Relaxed structures from a DFT study of Al(CH3)Br2 adsorbed on Al-terminated Al3Ti(110)

They can include metastable forms and reference structures, such as a clean host or a free molecule. Learned potentials proposed many of the starting structures, and made any amorphous part.

A slab (Al67Br2CH3Ti18), relaxed in rev-vdW-DF2 with the first 48 atoms held:
91
Lattice="10.842 0 0 -2.7105 12.9145 0 0 0 25" pbc="T T F"
Al 1.355 2.152 6
Al 4.066 2.152 6
Al 6.776 2.152 6
Al 9.487 2.152 6
Al -1.355 6.457 6
Al 1.355 6.457 6
Al 4.066 6.457 6
Al 6.776 6.457 6
Al -1.355 10.762 6
Al 1.355 10.762 6
Al 4.066 10.762 6
Al 6.776 10.762 6
Al 0 0 7.355
Ti 2.711 0 7.355
Al 5.421 0 7.355
Ti 8.132 0 7.355
Ti 0 4.305 7.355
Al 2.71 4.305 7.355
Ti 5.421 4.305 7.355
Al 8.132 4.305 7.355
Al 0 8.61 7.355
Ti 2.711 8.61 7.355
Al 5.421 8.61 7.355
Ti 8.131 8.61 7.355
Al 1.355 2.152 8.71
Al 4.066 2.152 8.71
Al 6.776 2.152 8.71
Al 9.487 2.152 8.71
Al -1.355 6.457 8.71
Al 1.355 6.457 8.71
Al 4.066 6.457 8.71
Al 6.776 6.457 8.71
Al -1.355 10.762 8.71
Al 1.355 10.762 8.71
Al 4.066 10.762 8.71
Al 6.776 10.762 8.71
Ti 0 0 10.066
Al 2.711 0 10.066
Ti 5.421 0 10.066
Al 8.132 0 10.066
Al 0 4.305 10.066
Ti 2.71 4.305 10.066
Al 5.421 4.305 10.066
Ti 8.132 4.305 10.066
Ti 0 8.61 10.066
Al 2.711 8.61 10.066
Ti 5.421 8.61 10.066
Al 8.131 8.61 10.066
Al 1.349 2.158 11.428
Al 4.063 2.154 11.382
Al 6.776 2.151 11.407
Al 9.485 2.154 11.377
Al 1.349 6.452 11.43
Al 4.063 6.455 11.382
Al 6.775 6.459 11.405
Al 9.485 6.456 11.375
Al -1.351 10.762 11.409
Al 1.358 10.759 11.41
Al 4.07 10.76 11.41
Al 6.781 10.767 11.407
Ti 2.721 0.006 12.777
Ti 8.132 0 12.777
Ti -0.028 4.304 12.821
Ti 5.412 4.306 12.771
Ti 2.722 8.599 12.776
Ti 8.132 8.616 12.778
Al 8.098 4.304 12.924
Al 0.01 0.029 12.977
Al 2.698 4.307 12.968
Al 0.01 8.587 12.983
Al 5.429 8.626 12.96
Al 2.717 12.896 12.965
Al 4.089 2.142 14.02
Al 9.438 2.144 13.99
Al 4.091 6.467 14.019
Al 9.44 6.467 13.987
Al 6.765 2.152 14.06
Al 6.767 6.457 14.058
Al -1.345 10.776 14.064
Al 1.358 10.753 14.066
Al 4.066 10.757 14.066
Al 6.784 10.766 14.061
Al 1.374 2.148 14.18
Al 1.374 6.465 14.183
Al -0.163 4.31 15.61
Br 1.292 2.393 16.662
Br 1.329 6.199 16.663
H 8.545 3.507 16.866
H 8.67 5.28 16.94
C 9.252 4.345 16.981
H 9.703 4.274 17.984

A slab (Al67Br2CH3Ti18), relaxed in rev-vdW-DF2 with the first 48 atoms held:
91
Lattice="10.842 0 0 -2.7105 12.9145 0 0 0 25" pbc="T T F"
Al 1.355 2.152 6
Al 4.066 2.152 6
Al 6.776 2.152 6
Al 9.487 2.152 6
Al -1.355 6.457 6
Al 1.355 6.457 6
Al 4.066 6.457 6
Al 6.776 6.457 6
Al -1.355 10.762 6
Al 1.355 10.762 6
Al 4.066 10.762 6
Al 6.776 10.762 6
Al 0 0 7.355
Ti 2.711 0 7.355
Al 5.421 0 7.355
Ti 8.132 0 7.355
Ti 0 4.305 7.355
Al 2.71 4.305 7.355
Ti 5.421 4.305 7.355
Al 8.132 4.305 7.355
Al 0 8.61 7.355
Ti 2.711 8.61 7.355
Al 5.421 8.61 7.355
Ti 8.131 8.61 7.355
Al 1.355 2.152 8.71
Al 4.066 2.152 8.71
Al 6.776 2.152 8.71
Al 9.487 2.152 8.71
Al -1.355 6.457 8.71
Al 1.355 6.457 8.71
Al 4.066 6.457 8.71
Al 6.776 6.457 8.71
Al -1.355 10.762 8.71
Al 1.355 10.762 8.71
Al 4.066 10.762 8.71
Al 6.776 10.762 8.71
Ti 0 0 10.066
Al 2.711 0 10.066
Ti 5.421 0 10.066
Al 8.132 0 10.066
Al 0 4.305 10.066
Ti 2.71 4.305 10.066
Al 5.421 4.305 10.066
Ti 8.132 4.305 10.066
Ti 0 8.61 10.066
Al 2.711 8.61 10.066
Ti 5.421 8.61 10.066
Al 8.131 8.61 10.066
Al 6.774 2.148 11.409
Al 9.49 2.148 11.41
Al 1.354 2.155 11.409
Al 4.066 2.154 11.41
Al -1.356 6.46 11.372
Al 1.356 6.468 11.414
Al 4.066 6.468 11.412
Al 6.778 6.46 11.37
Al -1.354 10.762 11.409
Al 1.357 10.761 11.388
Al 4.065 10.761 11.39
Al 6.775 10.761 11.411
Ti 2.71 0.001 12.788
Ti -0.008 4.311 12.764
Ti 5.429 4.309 12.763
Ti 2.712 8.602 12.832
Ti 8.132 8.605 12.768
Ti 5.423 12.909 12.787
Al -0.01 8.58 12.934
Al 5.432 8.583 12.936
Al 0.001 0.002 12.975
Al 5.421 -0.001 12.979
Al 2.711 4.346 13.008
Al 8.132 4.268 12.953
Al 6.807 6.446 14.006
Al 9.457 6.444 14.008
Al 1.333 10.761 14.011
Al 4.091 10.763 14.013
Al 1.354 2.167 14.063
Al 4.069 2.167 14.065
Al 6.769 2.157 14.067
Al 9.493 2.157 14.068
Al 1.31 6.444 14.147
Al 4.111 6.443 14.142
Al -1.361 10.753 14.064
Al 6.784 10.751 14.066
Al 2.723 8.531 15.636
Br 0.908 6.902 16.596
Br 4.523 6.868 16.591
C 2.754 9.821 17.135
H 1.878 10.492 17.11
H 3.656 10.457 17.1
H 2.75 9.293 18.102

A slab (Al67Br2CH3Ti18), relaxed in rev-vdW-DF2 with the first 48 atoms held:
91
Lattice="10.842 0 0 -2.7105 12.9145 0 0 0 25" pbc="T T F"
Al 1.355 2.152 6
Al 4.066 2.152 6
Al 6.776 2.152 6
Al 9.487 2.152 6
Al -1.355 6.457 6
Al 1.355 6.457 6
Al 4.066 6.457 6
Al 6.776 6.457 6
Al -1.355 10.762 6
Al 1.355 10.762 6
Al 4.066 10.762 6
Al 6.776 10.762 6
Al 0 0 7.355
Ti 2.711 0 7.355
Al 5.421 0 7.355
Ti 8.132 0 7.355
Ti 0 4.305 7.355
Al 2.71 4.305 7.355
Ti 5.421 4.305 7.355
Al 8.132 4.305 7.355
Al 0 8.61 7.355
Ti 2.711 8.61 7.355
Al 5.421 8.61 7.355
Ti 8.131 8.61 7.355
Al 1.355 2.152 8.71
Al 4.066 2.152 8.71
Al 6.776 2.152 8.71
Al 9.487 2.152 8.71
Al -1.355 6.457 8.71
Al 1.355 6.457 8.71
Al 4.066 6.457 8.71
Al 6.776 6.457 8.71
Al -1.355 10.762 8.71
Al 1.355 10.762 8.71
Al 4.066 10.762 8.71
Al 6.776 10.762 8.71
Ti 0 0 10.066
Al 2.711 0 10.066
Ti 5.421 0 10.066
Al 8.132 0 10.066
Al 0 4.305 10.066
Ti 2.71 4.305 10.066
Al 5.421 4.305 10.066
Ti 8.132 4.305 10.066
Ti 0 8.61 10.066
Al 2.711 8.61 10.066
Ti 5.421 8.61 10.066
Al 8.131 8.61 10.066
Al 6.776 2.141 11.412
Al 9.486 2.142 11.414
Al 1.356 2.15 11.372
Al 4.064 2.15 11.37
Al -1.354 6.455 11.409
Al 1.352 6.461 11.41
Al 4.068 6.462 11.409
Al 6.776 6.455 11.41
Al -1.357 10.763 11.409
Al 1.357 10.763 11.411
Al 4.067 10.763 11.39
Al 6.775 10.763 11.387
Ti 2.71 0.004 12.768
Ti 8.131 0.007 12.832
Ti 0.008 4.299 12.764
Ti 5.413 4.3 12.764
Ti 2.709 8.615 12.787
Ti 8.132 8.609 12.788
Al 0.01 0.03 12.935
Al 5.41 0.027 12.935
Al 2.71 4.342 12.953
Al 8.131 4.264 13.008
Al -0.001 8.607 12.975
Al 5.421 8.61 12.98
Al 1.386 2.166 14.008
Al 4.035 2.163 14.006
Al 4.04 10.761 14.013
Al 6.799 10.763 14.011
Al 6.731 2.166 14.142
Al 9.533 2.167 14.147
Al 6.773 6.442 14.065
Al 9.488 6.442 14.063
Al 1.349 6.453 14.068
Al 4.073 6.452 14.067
Al -1.349 10.771 14.064
Al 1.348 10.773 14.066
Al 8.123 0.078 15.636
Br 6.318 1.733 16.591
Br 9.934 1.713 16.596
H 6.275 11.036 17.104
H 4.497 11.058 17.102
C 5.395 11.7 17.134
H 5.4 12.227 18.101
